Relaxed structures from a DFT study of the coincidence interface of Ir(111) with N-terminated TiN(111)

They can include metastable forms and reference structures, such as a clean host or a free molecule. Learned potentials proposed many of the starting structures, and made any amorphous part.

A slab (Ir64N52Ti39), relaxed in r2SCAN with the first 26 atoms held:
155
Lattice="10.8748 0 0 -5.4374 9.4178 0 0 0 28.4005" pbc="T T F"
Ti 4.601 0.241 21.178
Ti 7.529 0.966 21.178
Ti -0.418 1.69 21.178
Ti 2.51 2.415 21.178
Ti 5.437 3.139 21.178
Ti 8.365 3.864 21.178
Ti 0.418 4.588 21.178
Ti 3.346 5.313 21.178
Ti 6.274 6.037 21.178
Ti -1.673 6.762 21.178
Ti 1.255 7.486 21.178
Ti 4.183 8.21 21.178
Ti -3.764 8.935 21.178
N 0 0 22.4
N 2.928 0.724 22.4
N 5.856 1.449 22.4
N 8.783 2.173 22.4
N 0.837 2.898 22.4
N 3.764 3.622 22.4
N 6.692 4.347 22.4
N -1.255 5.071 22.4
N 1.673 5.796 22.4
N 4.601 6.52 22.4
N -3.346 7.245 22.4
N -0.418 7.969 22.4
N 2.51 8.693 22.4
Ir 5.397 3.178 6.643
Ir 1.316 0.825 6.656
Ir 4.031 0.828 6.653
Ir 6.757 0.817 6.653
Ir 9.476 0.819 6.655
Ir -0.043 3.175 6.658
Ir 2.672 3.181 6.652
Ir 8.115 3.169 6.652
Ir -1.399 5.531 6.653
Ir 1.32 5.533 6.653
Ir 4.046 5.535 6.652
Ir 6.763 5.535 6.652
Ir -2.759 7.89 6.66
Ir -0.041 7.886 6.653
Ir 2.683 7.886 6.659
Ir 5.402 7.889 6.656
Ir 2.675 0.038 8.837
Ir 5.388 0.038 8.825
Ir 8.107 0.038 8.835
Ir 10.834 0.038 8.828
Ir 1.325 2.4 8.835
Ir 4.034 2.397 8.815
Ir 6.755 2.389 8.817
Ir 9.477 2.39 8.834
Ir 5.402 4.749 8.816
Ir 8.12 4.741 8.825
Ir -0.038 4.751 8.824
Ir 2.683 4.756 8.826
Ir -1.397 7.098 8.824
Ir 1.317 7.101 8.824
Ir 4.041 7.105 8.836
Ir 6.761 7.094 8.836
Ir -0.032 1.619 11.012
Ir 2.654 1.625 11.043
Ir 5.354 1.594 11.004
Ir 8.108 1.579 11.035
Ir -1.374 3.95 11.038
Ir 6.789 3.935 11.006
Ir 1.34 3.992 11.046
Ir 4.043 4.006 11.006
Ir -2.74 6.284 11.046
Ir 2.683 6.344 11.044
Ir 5.427 6.333 11.045
Ir -4.112 8.657 11.017
Ir -1.42 8.658 11.044
Ir 1.283 8.672 11.045
Ir 4.024 8.679 11.021
Ir -0.037 6.316 11.055
Ir 5.394 3.18 13.092
Ir 1.29 0.806 13.191
Ir 9.473 0.823 13.195
Ir 6.589 0.856 13.241
Ir 0.088 3.163 13.248
Ir 6.82 5.363 13.247
Ir -1.362 5.458 13.235
Ir 1.372 5.586 13.235
Ir -2.824 7.78 13.246
Ir -0.107 7.89 13.235
Ir 5.402 7.925 13.207
Ir 2.633 7.993 13.242
Ir 3.894 0.824 13.268
Ir 8.169 3.055 13.26
Ir 2.796 3.303 13.25
Ir 4.127 5.655 13.269
N -5.427 9.41 14.959
N 2.978 0.727 15.12
N 5.963 1.402 15.148
N 8.77 2.2 15.077
N 0.755 2.884 15.149
N 3.668 3.555 15.137
N 6.678 4.469 15.141
N 4.565 6.486 15.117
N -1.289 5.142 15.214
N 1.621 5.74 15.218
N -3.323 7.331 15.161
N -0.354 7.966 15.22
N 2.564 8.63 15.164
Ti 4.242 1.891 16.045
Ti 7.129 2.727 16.037
Ti 4.95 4.804 16.036
Ti 9.225 0.501 16.109
Ti 1.258 1.177 16.103
Ti -0.872 3.418 16.086
Ti 2.031 4.032 16.107
Ti -2.967 5.647 16.103
Ti -0.008 6.281 16.135
Ti 2.905 6.95 16.092
Ti 5.821 7.742 16.106
Ti -2.044 8.471 16.096
Ti 0.928 9.164 16.106
N 4.61 0.247 17.439
N 7.547 0.965 17.422
N -0.422 1.684 17.406
N 2.497 2.402 17.424
N 5.438 3.142 17.396
N 8.357 3.866 17.428
N 3.343 5.303 17.435
N 6.266 6.055 17.424
N 4.189 8.213 17.412
N -3.769 8.943 17.414
N 0.404 4.581 17.458
N -1.675 6.777 17.463
N 1.265 7.481 17.464
Ti 0.002 0.002 18.63
Ti 2.916 0.744 18.624
Ti 5.868 1.45 18.622
Ti 8.777 2.154 18.618
Ti 0.805 2.882 18.632
Ti 3.759 3.616 18.622
Ti 6.687 4.354 18.619
Ti 4.621 6.524 18.621
Ti -3.345 7.277 18.637
Ti 2.539 8.677 18.636
Ti -1.271 5.066 18.652
Ti 1.679 5.784 18.656
Ti -0.413 7.983 18.656
N 9.202 0.485 19.799
N 1.255 1.207 19.8
N 4.187 1.934 19.789
N 7.107 2.661 19.788
N -0.84 3.382 19.802
N 2.096 4.101 19.798
N 5.018 4.825 19.788
N -2.935 5.553 19.798
N 0 6.278 19.804
N 2.928 7 19.803
N 5.853 7.728 19.799
N -2.09 8.454 19.803
N 0.838 9.184 19.799

A slab (Ir64N52Ti39), relaxed in r2SCAN with the first 26 atoms held:
155
Lattice="10.8748 0 0 -5.4374 9.4178 0 0 0 28.4005" pbc="T T F"
Ti 9.202 0.483 21.178
Ti 1.255 1.207 21.178
Ti 4.183 1.932 21.178
Ti 7.11 2.656 21.178
Ti -0.837 3.381 21.178
Ti 2.091 4.105 21.178
Ti 5.019 4.83 21.178
Ti -2.928 5.554 21.178
Ti 0 6.279 21.178
Ti 2.928 7.003 21.178
Ti 5.856 7.727 21.178
Ti -2.091 8.452 21.178
Ti 0.837 9.176 21.178
N 0 0 22.4
N 2.928 0.724 22.4
N 5.856 1.449 22.4
N 8.783 2.173 22.4
N 0.837 2.898 22.4
N 3.764 3.622 22.4
N 6.692 4.347 22.4
N -1.255 5.071 22.4
N 1.673 5.796 22.4
N 4.601 6.52 22.4
N -3.346 7.244 22.4
N -0.418 7.969 22.4
N 2.51 8.693 22.4
Ir 1.309 1.067 6.644
Ir 4.021 1.069 6.649
Ir 9.466 1.067 6.649
Ir -0.047 3.418 6.648
Ir 5.389 3.426 6.644
Ir 8.105 3.419 6.646
Ir -1.406 5.77 6.648
Ir 1.312 5.778 6.646
Ir 4.035 5.785 6.647
Ir 6.751 5.778 6.647
Ir -0.052 8.128 6.648
Ir 2.669 8.134 6.649
Ir 5.389 8.137 6.648
Ir 6.737 1.069 6.651
Ir 2.668 3.426 6.651
Ir -2.768 8.131 6.651
Ir -0.054 0.282 8.818
Ir 2.669 0.278 8.823
Ir 5.38 0.276 8.823
Ir 8.095 0.282 8.826
Ir -1.408 2.636 8.822
Ir 1.314 2.644 8.82
Ir 4.027 2.642 8.821
Ir 6.744 2.635 8.817
Ir -2.764 4.99 8.818
Ir -0.042 4.993 8.823
Ir 2.678 5.005 8.822
Ir 5.391 4.999 8.813
Ir -4.124 7.344 8.829
Ir -1.406 7.336 8.826
Ir 1.309 7.346 8.817
Ir 4.03 7.354 8.828
Ir 5.347 1.846 11.024
Ir 8.079 1.845 11.012
Ir -0.047 1.858 11
Ir 2.674 1.867 11.003
Ir -1.375 4.186 11.025
Ir 1.352 4.225 11.034
Ir 4.048 4.246 11.017
Ir 6.764 4.194 11.006
Ir -2.759 6.527 11.039
Ir 2.681 6.59 11.047
Ir 5.404 6.595 11.044
Ir -4.124 8.903 11.001
Ir -1.429 8.881 11.036
Ir 1.277 8.917 11.044
Ir 4.004 8.948 11.032
Ir -0.038 6.548 11.052
Ir 1.323 1.07 13.097
Ir 3.908 0.976 13.238
Ir 9.404 1.171 13.235
Ir 0.118 3.392 13.227
Ir 8.102 3.379 13.196
Ir 5.411 3.454 13.152
Ir -1.366 5.674 13.239
Ir 6.78 5.674 13.234
Ir 1.378 5.788 13.232
Ir 4.101 5.906 13.25
Ir -0.111 8.091 13.23
Ir 2.629 8.225 13.232
Ir 5.333 8.307 13.239
Ir 6.604 1.09 13.251
Ir 2.809 3.46 13.271
Ir -2.858 7.995 13.267
N 8.786 2.179 15.028
N 6.662 4.385 15.039
N 3.015 0.779 15.116
N 0.726 2.929 15.145
N 3.724 3.586 15.124
N -3.315 7.282 15.145
N 5.453 9.299 15.106
N 5.944 1.467 15.152
N -1.325 5.132 15.185
N 1.615 5.779 15.221
N 4.578 6.408 15.167
N -0.363 8.012 15.218
N 2.545 8.611 15.207
Ti -0.449 1.632 16.041
Ti -3.712 8.964 16.048
Ti 4.659 0.3 16.094
Ti 7.562 0.921 16.074
Ti 2.455 2.437 16.056
Ti 5.438 3.162 16.106
Ti 8.343 3.851 16.114
Ti 0.329 4.593 16.088
Ti 3.301 5.273 16.098
Ti 6.301 6.027 16.111
Ti -1.65 6.82 16.093
Ti 1.268 7.468 16.132
Ti 4.218 8.111 16.082
N 9.209 0.479 17.414
N 1.248 1.201 17.392
N 4.191 1.938 17.425
N 7.117 2.661 17.41
N -0.857 3.375 17.42
N 2.077 4.091 17.439
N 5.016 4.815 17.429
N -2.938 5.552 17.428
N 5.859 7.715 17.427
N -2.085 8.465 17.436
N -0.012 6.278 17.464
N 2.931 6.981 17.458
N 0.851 9.184 17.451
Ti 2.932 0.725 18.621
Ti 5.882 1.459 18.629
Ti 8.782 2.187 18.618
Ti 0.822 2.892 18.62
Ti 3.77 3.6 18.633
Ti 6.686 4.344 18.641
Ti -1.277 5.083 18.637
Ti 4.593 6.496 18.637
Ti -3.364 7.241 18.63
Ti 2.524 8.699 18.642
Ti 5.437 9.414 18.616
Ti 1.665 5.779 18.651
Ti -0.42 7.981 18.651
N 4.597 0.243 19.798
N 7.532 0.962 19.8
N -0.418 1.684 19.788
N 2.504 2.411 19.79
N 5.436 3.138 19.802
N 8.363 3.859 19.799
N 0.414 4.58 19.799
N 3.343 5.307 19.803
N 6.276 6.036 19.801
N -1.674 6.764 19.801
N 1.254 7.484 19.802
N 4.187 8.209 19.797
N -3.765 8.937 19.789

A slab (Ir65N52Ti39), relaxed in r2SCAN with the first 26 atoms held:
156
Lattice="10.8748 0 0 -5.4374 9.4178 0 0 0 28.4005" pbc="T T F"
Ti 4.599 0.247 21.178
Ti 7.527 0.971 21.178
Ti -0.42 1.696 21.178
Ti 2.507 2.42 21.178
Ti 5.435 3.144 21.178
Ti 8.363 3.869 21.178
Ti 0.416 4.593 21.178
Ti 3.344 5.318 21.178
Ti 6.272 6.042 21.178
Ti -1.675 6.767 21.178
Ti 1.253 7.491 21.178
Ti 4.181 8.216 21.178
Ti -3.766 8.94 21.178
N -0.002 0.005 22.4
N 2.926 0.73 22.4
N 5.854 1.454 22.4
N 8.781 2.179 22.4
N 0.834 2.903 22.4
N 3.762 3.627 22.4
N 6.69 4.352 22.4
N -1.257 5.076 22.4
N 1.671 5.801 22.4
N 4.599 6.525 22.4
N -3.348 7.25 22.4
N -0.42 7.974 22.4
N 2.507 8.699 22.4
Ir 1.305 0.12 6.415
Ir 4.017 0.105 6.414
Ir 6.726 0.103 6.42
Ir 9.453 0.116 6.422
Ir -0.062 2.48 6.428
Ir 2.666 2.466 6.396
Ir 5.371 2.458 6.401
Ir 8.088 2.474 6.433
Ir 1.302 4.819 6.439
Ir 4.022 4.811 6.411
Ir 6.742 4.816 6.432
Ir -2.774 7.173 6.444
Ir -0.064 7.169 6.45
Ir 2.657 7.172 6.425
Ir 5.383 7.174 6.424
Ir -1.421 4.825 6.454
Ir 1.32 1.702 8.565
Ir 4.022 1.673 8.598
Ir 6.713 1.694 8.575
Ir 9.454 1.706 8.594
Ir -0.064 4.048 8.635
Ir 2.661 4.022 8.586
Ir 5.383 4.009 8.587
Ir 8.094 4.042 8.637
Ir -1.424 6.388 8.648
Ir 1.291 6.384 8.624
Ir 4.024 6.36 8.576
Ir 6.747 6.376 8.609
Ir -2.767 8.744 8.612
Ir -0.082 8.744 8.612
Ir 2.641 8.746 8.572
Ir 5.393 8.75 8.57
Ir -0.016 0.945 10.714
Ir 8.036 0.922 10.707
Ir 4.025 7.952 10.674
Ir 2.633 0.892 10.806
Ir 4.049 3.216 10.814
Ir 1.306 3.291 10.813
Ir 5.375 5.522 10.784
Ir 2.685 5.571 10.777
Ir -4.13 7.965 10.768
Ir 1.271 7.959 10.789
Ir 5.375 0.863 10.866
Ir 6.744 3.227 10.873
Ir -1.409 3.277 10.863
Ir -2.781 5.597 10.884
Ir -0.062 5.628 10.879
Ir -1.445 7.964 10.88
Ir 9.449 0.267 12.683
Ir 5.426 7.09 12.799
Ir 2.707 7.153 12.819
Ir 2.663 2.487 12.918
Ir 1.165 0.137 13.028
Ir 6.841 0.053 13.006
Ir 3.822 0.148 13.092
Ir 8.191 2.449 13.11
Ir 0.041 2.576 13.076
Ir 4.057 4.681 13.097
Ir 6.721 4.746 13.085
Ir -1.391 4.879 13.091
Ir 1.369 4.975 13.136
Ir -2.873 7.193 13.113
Ir -0.111 7.303 13.104
Ir 5.454 2.294 13.156
Ir 4.136 8.243 14.618
N -5.134 9.348 14.999
N 3.086 0.675 15.068
N 5.824 1.561 15.084
N 8.701 2.169 15.115
N 0.744 2.799 15.065
N 3.754 3.755 15.055
N 6.663 4.457 15.118
N -1.283 5.019 15.106
N 1.645 5.726 15.079
N -3.275 7.235 15.135
N -0.338 7.891 15.08
N 2.35 8.814 15.09
N 4.609 6.52 15.367
Ti 1.34 1.131 15.998
Ti 4.177 2.028 15.965
Ti 7.067 2.756 16.008
Ti -0.867 3.332 16.029
Ti 2.017 4.037 15.98
Ti -0.042 6.21 16.045
Ti -1.963 8.427 16.007
Ti 4.985 4.89 16.132
Ti -2.909 5.547 16.077
Ti 0.835 9.237 16.064
Ti 2.774 6.895 16.183
Ti 6.027 7.697 16.217
Ti 9.12 0.608 16.266
N 4.61 0.238 17.406
N 7.498 0.997 17.428
N -0.428 1.694 17.41
N 2.512 2.416 17.364
N 5.43 3.164 17.411
N 8.358 3.871 17.423
N 0.401 4.568 17.395
N 3.292 5.298 17.447
N -1.648 6.755 17.415
N 1.236 7.474 17.439
N -3.733 8.94 17.439
N 6.323 6.036 17.475
N 4.165 8.245 17.534
Ti 10.853 0.018 18.648
Ti 2.933 0.73 18.605
Ti 5.85 1.442 18.607
Ti 0.819 2.876 18.586
Ti 3.752 3.631 18.617
Ti 6.679 4.374 18.639
Ti -1.248 5.059 18.623
Ti 1.662 5.761 18.643
Ti -0.403 7.955 18.625
Ti 8.751 2.214 18.656
Ti 4.6 6.578 18.657
Ti -3.31 7.248 18.658
Ti 2.517 8.682 18.659
N 9.198 0.496 19.811
N 1.263 1.214 19.786
N 4.175 1.941 19.776
N 7.104 2.664 19.797
N -0.84 3.383 19.792
N 2.085 4.102 19.788
N 5.011 4.828 19.794
N -2.922 5.558 19.8
N -0.004 6.276 19.794
N 2.917 7.003 19.814
N 5.861 7.733 19.812
N -2.083 8.462 19.794
N 0.825 9.187 19.794

A slab (Ir61N52Ti39), relaxed in r2SCAN with the first 26 atoms held:
152
Lattice="10.8748 0 0 -5.4374 9.4178 0 0 0 28.4005" pbc="T T F"
Ti 4.601 0.241 21.178
Ti 7.529 0.966 21.178
Ti -0.418 1.69 21.178
Ti 2.51 2.415 21.178
Ti 5.437 3.139 21.178
Ti 8.365 3.864 21.178
Ti 0.418 4.588 21.178
Ti 3.346 5.313 21.178
Ti 6.274 6.037 21.178
Ti -1.673 6.762 21.178
Ti 1.255 7.486 21.178
Ti 4.183 8.21 21.178
Ti -3.764 8.935 21.178
N 0 0 22.4
N 2.928 0.724 22.4
N 5.856 1.449 22.4
N 8.783 2.173 22.4
N 0.837 2.898 22.4
N 3.764 3.622 22.4
N 6.692 4.347 22.4
N -1.255 5.071 22.4
N 1.673 5.796 22.4
N 4.601 6.52 22.4
N -3.346 7.245 22.4
N -0.418 7.969 22.4
N 2.51 8.693 22.4
Ir 1.136 0.572 6.725
Ir 3.848 0.569 6.742
Ir 6.579 0.552 6.721
Ir 9.3 0.555 6.723
Ir -0.217 2.913 6.723
Ir 2.488 2.918 6.736
Ir 5.226 2.896 6.739
Ir 7.933 2.901 6.72
Ir -1.575 5.259 6.745
Ir 1.159 5.274 6.739
Ir 3.881 5.277 6.738
Ir 6.598 5.258 6.714
Ir -2.944 7.625 6.745
Ir 2.519 7.62 6.722
Ir 5.229 7.62 6.717
Ir -0.204 7.633 6.757
Ir 1.135 2.136 8.913
Ir 3.854 2.141 8.907
Ir 6.578 2.12 8.907
Ir 9.304 2.12 8.901
Ir -0.202 4.492 8.898
Ir 2.519 4.497 8.897
Ir 5.233 4.468 8.9
Ir 7.954 4.469 8.899
Ir -1.574 6.842 8.895
Ir 3.875 6.834 8.91
Ir 6.582 6.814 8.894
Ir 1.153 6.852 8.903
Ir -2.956 9.195 8.907
Ir -0.234 9.204 8.908
Ir 2.504 9.197 8.901
Ir 5.212 9.187 8.901
Ir -0.232 1.342 11.106
Ir 7.925 1.323 11.11
Ir 2.461 1.38 11.129
Ir 5.178 1.362 11.108
Ir -1.544 3.675 11.101
Ir 1.198 3.748 11.113
Ir 3.882 3.705 11.087
Ir 6.596 3.659 11.116
Ir -2.92 6.023 11.099
Ir 5.234 5.984 11.108
Ir -0.198 6.084 11.107
Ir 2.532 6.095 11.114
Ir -4.333 8.38 11.104
Ir -1.622 8.426 11.113
Ir 1.125 8.444 11.112
Ir 3.871 8.401 11.107
Ir 0.793 0.375 13.294
Ir 3.604 0.576 13.304
Ir 6.384 0.726 13.274
Ir 8.181 2.717 13.284
Ir 0.029 2.933 13.284
Ir 2.775 3.156 13.275
Ir 6.706 5.064 13.268
Ir -1.486 5.223 13.267
Ir 1.233 5.42 13.269
Ir 5.101 7.332 13.287
Ir -3.041 7.527 13.27
Ir -0.28 7.721 13.267
Ir 2.503 7.887 13.271
N 3.728 3.616 15.007
N 0.003 0.044 15.102
N 5.909 1.411 15.1
N 8.756 2.16 15.118
N 0.781 2.873 15.147
N 6.663 4.4 15.135
N 4.625 6.565 15.084
N 2.558 8.679 15.104
N 2.977 0.684 15.197
N -1.292 5.087 15.242
N 1.653 5.761 15.181
N -3.312 7.277 15.228
N -0.379 7.936 15.238
Ti 4.24 1.931 15.974
Ti 7.103 2.69 16.048
Ti 2.072 4.056 16.042
Ti 4.948 4.844 15.973
Ti 9.218 0.493 16.121
Ti 1.275 1.177 16.105
Ti -0.869 3.366 16.106
Ti -2.968 5.582 16.136
Ti 0.003 6.244 16.131
Ti 2.928 6.992 16.065
Ti 5.851 7.758 16.101
Ti -2.035 8.445 16.137
Ti 0.901 9.165 16.106
N 4.619 0.245 17.443
N 7.531 0.959 17.419
N -0.424 1.694 17.427
N 2.51 2.421 17.408
N 5.426 3.134 17.385
N 8.35 3.858 17.437
N 0.415 4.579 17.448
N 3.358 5.309 17.398
N 6.267 6.048 17.434
N 1.273 7.482 17.445
N 4.194 8.213 17.416
N -3.76 8.943 17.448
N -1.669 6.76 17.477
Ti -0.001 0.013 18.641
Ti 2.935 0.745 18.633
Ti 5.86 1.44 18.611
Ti 8.764 2.164 18.631
Ti 0.819 2.902 18.63
Ti 3.766 3.62 18.597
Ti 6.679 4.348 18.629
Ti 1.687 5.788 18.637
Ti 4.618 6.521 18.612
Ti 2.53 8.679 18.637
Ti -1.267 5.067 18.655
Ti -3.345 7.269 18.653
Ti -0.4 7.966 18.657
N 9.202 0.483 19.804
N 1.26 1.211 19.798
N 4.184 1.938 19.786
N 7.103 2.66 19.792
N -0.836 3.38 19.802
N 2.099 4.104 19.788
N 5.016 4.824 19.785
N -2.934 5.55 19.801
N 0.006 6.276 19.803
N 2.931 6.998 19.795
N 5.854 7.726 19.8
N -2.087 8.457 19.804
N 0.84 9.18 19.798

A slab (Ir61N52Ti39), relaxed in r2SCAN with the first 26 atoms held:
152
Lattice="10.8748 0 0 -5.4374 9.4178 0 0 0 28.4005" pbc="T T F"
Ti 4.601 0.241 21.178
Ti 7.529 0.966 21.178
Ti -0.418 1.69 21.178
Ti 2.51 2.415 21.178
Ti 5.437 3.139 21.178
Ti 8.365 3.864 21.178
Ti 0.418 4.588 21.178
Ti 3.346 5.313 21.178
Ti 6.274 6.037 21.178
Ti -1.673 6.762 21.178
Ti 1.255 7.486 21.178
Ti 4.183 8.21 21.178
Ti -3.764 8.935 21.178
N 0 0 22.4
N 2.928 0.724 22.4
N 5.856 1.449 22.4
N 8.783 2.173 22.4
N 0.837 2.898 22.4
N 3.764 3.622 22.4
N 6.692 4.347 22.4
N -1.255 5.071 22.4
N 1.673 5.796 22.4
N 4.601 6.52 22.4
N -3.346 7.245 22.4
N -0.418 7.969 22.4
N 2.51 8.693 22.4
Ir 0.739 0.538 6.714
Ir 3.452 0.54 6.739
Ir 6.188 0.528 6.718
Ir 8.91 0.527 6.716
Ir -0.62 2.894 6.715
Ir 2.084 2.894 6.732
Ir 4.821 2.864 6.737
Ir 7.533 2.874 6.715
Ir -1.984 5.234 6.721
Ir 6.184 5.215 6.741
Ir 0.74 5.258 6.711
Ir -3.342 7.583 6.741
Ir -0.605 7.596 6.741
Ir 2.12 7.593 6.719
Ir 4.832 7.6 6.73
Ir 3.46 5.24 6.76
Ir 0.727 2.102 8.895
Ir 3.436 2.103 8.901
Ir 6.179 2.088 8.906
Ir 8.91 2.092 8.896
Ir 4.811 4.435 8.909
Ir 7.555 4.431 8.905
Ir -0.609 4.464 8.889
Ir 2.086 4.469 8.904
Ir -1.972 6.807 8.897
Ir 0.755 6.832 8.895
Ir 3.474 6.811 8.912
Ir 6.187 6.783 8.895
Ir -3.341 9.157 8.893
Ir -0.622 9.172 8.896
Ir 2.113 9.175 8.898
Ir 4.823 9.155 8.899
Ir -0.622 1.298 11.09
Ir 2.037 1.326 11.106
Ir 4.768 1.346 11.106
Ir 7.565 1.321 11.114
Ir -1.954 3.649 11.095
Ir 6.163 3.628 11.113
Ir 0.714 3.708 11.101
Ir 3.402 3.685 11.096
Ir -3.319 5.97 11.105
Ir 4.832 5.972 11.102
Ir -0.573 6.053 11.1
Ir 2.133 6.062 11.104
Ir -4.704 8.325 11.101
Ir -1.985 8.38 11.106
Ir 0.767 8.428 11.104
Ir 3.5 8.375 11.113
Ir -1.796 5.218 13.248
Ir 0.616 0.364 13.252
Ir 3.315 0.573 13.269
Ir 6.085 0.748 13.273
Ir 7.934 2.7 13.29
Ir 1.726 2.84 13.31
Ir 4.49 3.036 13.285
Ir 6.373 4.969 13.308
Ir 0.943 5.407 13.26
Ir 4.815 7.336 13.268
Ir -3.324 7.471 13.264
Ir -0.554 7.703 13.271
Ir 2.189 7.924 13.293
N 8.749 2.187 15.03
N -0.009 0.054 15.11
N 0.832 2.883 15.106
N 3.843 3.593 15.102
N 1.639 5.746 15.11
N 4.596 6.586 15.11
N 2.521 8.691 15.112
N 2.995 0.705 15.231
N 5.892 1.407 15.158
N 6.693 4.399 15.197
N -1.294 5.045 15.17
N -3.354 7.284 15.244
N -0.433 7.92 15.238
Ti 2.146 4.059 15.988
Ti 5.013 4.896 16.021
Ti 2.884 6.987 16.024
Ti 9.168 0.52 16.081
Ti 1.286 1.205 16.072
Ti 4.26 1.926 16.116
Ti 7.134 2.679 16.103
Ti -0.826 3.343 16.085
Ti -2.937 5.582 16.128
Ti -0.016 6.206 16.106
Ti 5.82 7.796 16.1
Ti -2.075 8.446 16.144
Ti 0.848 9.146 16.099
N 7.536 0.96 17.419
N -0.424 1.699 17.401
N 2.516 2.421 17.42
N 5.446 3.133 17.434
N 8.362 3.859 17.431
N 0.416 4.576 17.418
N 3.35 5.308 17.397
N 6.263 6.048 17.445
N 1.265 7.472 17.429
N 4.18 8.22 17.414
N 4.617 0.233 17.464
N -1.672 6.751 17.468
N -3.771 8.948 17.452
Ti -0.001 0.026 18.629
Ti 5.873 1.429 18.641
Ti 8.782 2.172 18.632
Ti 0.831 2.912 18.61
Ti 3.767 3.621 18.619
Ti 6.673 4.332 18.633
Ti -1.276 5.057 18.646
Ti 1.674 5.784 18.618
Ti 4.601 6.529 18.619
Ti 2.532 8.686 18.623
Ti 2.927 0.732 18.651
Ti -3.359 7.247 18.657
Ti -0.407 7.956 18.652
N 9.202 0.482 19.798
N 1.256 1.209 19.797
N 4.183 1.936 19.797
N 7.112 2.657 19.8
N -0.832 3.377 19.798
N 2.096 4.106 19.788
N 5.013 4.831 19.792
N -2.929 5.553 19.803
N 0.008 6.272 19.798
N 2.93 6.997 19.788
N 5.85 7.726 19.797
N -2.092 8.453 19.805
N 0.841 9.173 19.803

A slab (Ir62N52Ti39), relaxed in r2SCAN with the first 26 atoms held:
153
Lattice="10.8748 0 0 -5.4374 9.4178 0 0 0 28.4005" pbc="T T F"
Ti 4.599 0.247 21.178
Ti 7.527 0.972 21.178
Ti -0.42 1.696 21.178
Ti 2.508 2.421 21.178
Ti 5.435 3.145 21.178
Ti 8.363 3.87 21.178
Ti 0.416 4.594 21.178
Ti 3.344 5.318 21.178
Ti 6.272 6.043 21.178
Ti -1.675 6.767 21.178
Ti 1.253 7.492 21.178
Ti 4.181 8.216 21.178
Ti -3.766 8.941 21.178
N -0.002 0.006 22.4
N 2.926 0.73 22.4
N 5.854 1.455 22.4
N 8.781 2.179 22.4
N 0.834 2.904 22.4
N 3.762 3.628 22.4
N 6.69 4.353 22.4
N -1.257 5.077 22.4
N 1.671 5.801 22.4
N 4.599 6.526 22.4
N -3.348 7.25 22.4
N -0.42 7.975 22.4
N 2.508 8.699 22.4
Ir 1.679 1.442 6.716
Ir 9.843 1.437 6.732
Ir 4.397 1.451 6.72
Ir 7.103 1.453 6.735
Ir 0.323 3.793 6.72
Ir 3.04 3.794 6.725
Ir 5.753 3.812 6.723
Ir 8.48 3.811 6.742
Ir 1.674 6.149 6.736
Ir -1.03 6.16 6.715
Ir 4.413 6.156 6.737
Ir 7.131 6.156 6.715
Ir -2.392 8.511 6.721
Ir 0.318 8.519 6.719
Ir 3.035 8.522 6.74
Ir 5.767 8.513 6.719
Ir 0.317 0.661 8.901
Ir 3.039 0.655 8.9
Ir 5.751 0.664 8.894
Ir 8.47 0.672 8.896
Ir -1.043 3.014 8.896
Ir 1.684 3.004 8.899
Ir 4.406 3.021 8.907
Ir 7.119 3.029 8.904
Ir -2.385 5.37 8.904
Ir 0.324 5.354 8.891
Ir 3.042 5.368 8.89
Ir 5.773 5.383 8.894
Ir -3.748 7.73 8.898
Ir -1.041 7.721 8.901
Ir 1.677 7.723 8.89
Ir 4.399 7.729 8.892
Ir 0.317 2.189 11.122
Ir 3.059 2.212 11.106
Ir 8.447 2.239 11.109
Ir 5.743 2.256 11.111
Ir -1.027 4.545 11.108
Ir 1.697 4.559 11.098
Ir 4.436 4.616 11.101
Ir 7.153 4.62 11.107
Ir -2.362 6.935 11.112
Ir 0.314 6.905 11.099
Ir 3.034 6.938 11.1
Ir 5.779 6.966 11.101
Ir -3.746 9.277 11.101
Ir -1.049 9.28 11.094
Ir 1.647 9.288 11.084
Ir 4.363 9.31 11.1
Ir 1.769 1.331 13.272
Ir 4.41 1.447 13.349
Ir 6.998 1.438 13.26
Ir 9.661 1.552 13.294
Ir 0.457 3.649 13.297
Ir 3.169 3.806 13.275
Ir 5.923 3.946 13.267
Ir -1.039 5.953 13.274
Ir 1.678 6.08 13.269
Ir 4.441 6.238 13.271
Ir -3.679 6.423 13.289
Ir 0.207 8.406 13.254
Ir 2.924 8.529 13.271
Ir 5.659 8.642 13.282
N 2.928 0.771 14.958
N 5.838 1.425 15.045
N 8.861 2.136 15.091
N 6.643 4.293 15.119
N -1.265 5.145 15.106
N -3.341 7.235 15.107
N -0.437 8.035 15.116
N 0.833 2.965 15.177
N 3.695 3.633 15.201
N 1.658 5.856 15.245
N 4.578 6.476 15.241
N 2.569 8.68 15.23
N -5.39 9.372 15.159
Ti 7.158 2.609 15.998
Ti -0.85 3.446 16.016
Ti -2.978 5.533 16.021
Ti 9.284 0.48 16.104
Ti 1.291 1.244 16.105
Ti 4.174 1.927 16.138
Ti 2.063 4.154 16.136
Ti 4.997 4.768 16.112
Ti -0.046 6.358 16.098
Ti 2.941 7.008 16.149
Ti 5.87 7.695 16.095
Ti -2.121 8.483 16.089
Ti 0.865 9.171 16.103
N 4.589 0.255 17.403
N 7.523 0.981 17.412
N -0.409 1.69 17.419
N 2.506 2.42 17.43
N 5.43 3.136 17.421
N 8.363 3.864 17.389
N 0.4 4.605 17.447
N 6.28 6.032 17.432
N -1.679 6.779 17.41
N -3.758 8.942 17.408
N 3.338 5.317 17.479
N 1.243 7.505 17.454
N 4.194 8.211 17.465
Ti 2.923 0.728 18.632
Ti 5.839 1.47 18.614
Ti 8.778 2.175 18.611
Ti 0.815 2.89 18.633
Ti 6.686 4.34 18.62
Ti -1.261 5.086 18.616
Ti -3.327 7.25 18.617
Ti -0.43 8.014 18.627
Ti 2.502 8.716 18.649
Ti -5.421 9.407 18.635
Ti 3.734 3.623 18.653
Ti 1.649 5.818 18.658
Ti 4.606 6.52 18.658
N 9.199 0.496 19.796
N 1.25 1.215 19.8
N 4.182 1.937 19.8
N 7.115 2.664 19.787
N -0.845 3.389 19.787
N 2.084 4.112 19.805
N 5.023 4.831 19.8
N -2.931 5.555 19.786
N -0.012 6.281 19.797
N 2.924 7.012 19.807
N 5.855 7.732 19.803
N -2.097 8.457 19.801
N 0.836 9.186 19.8
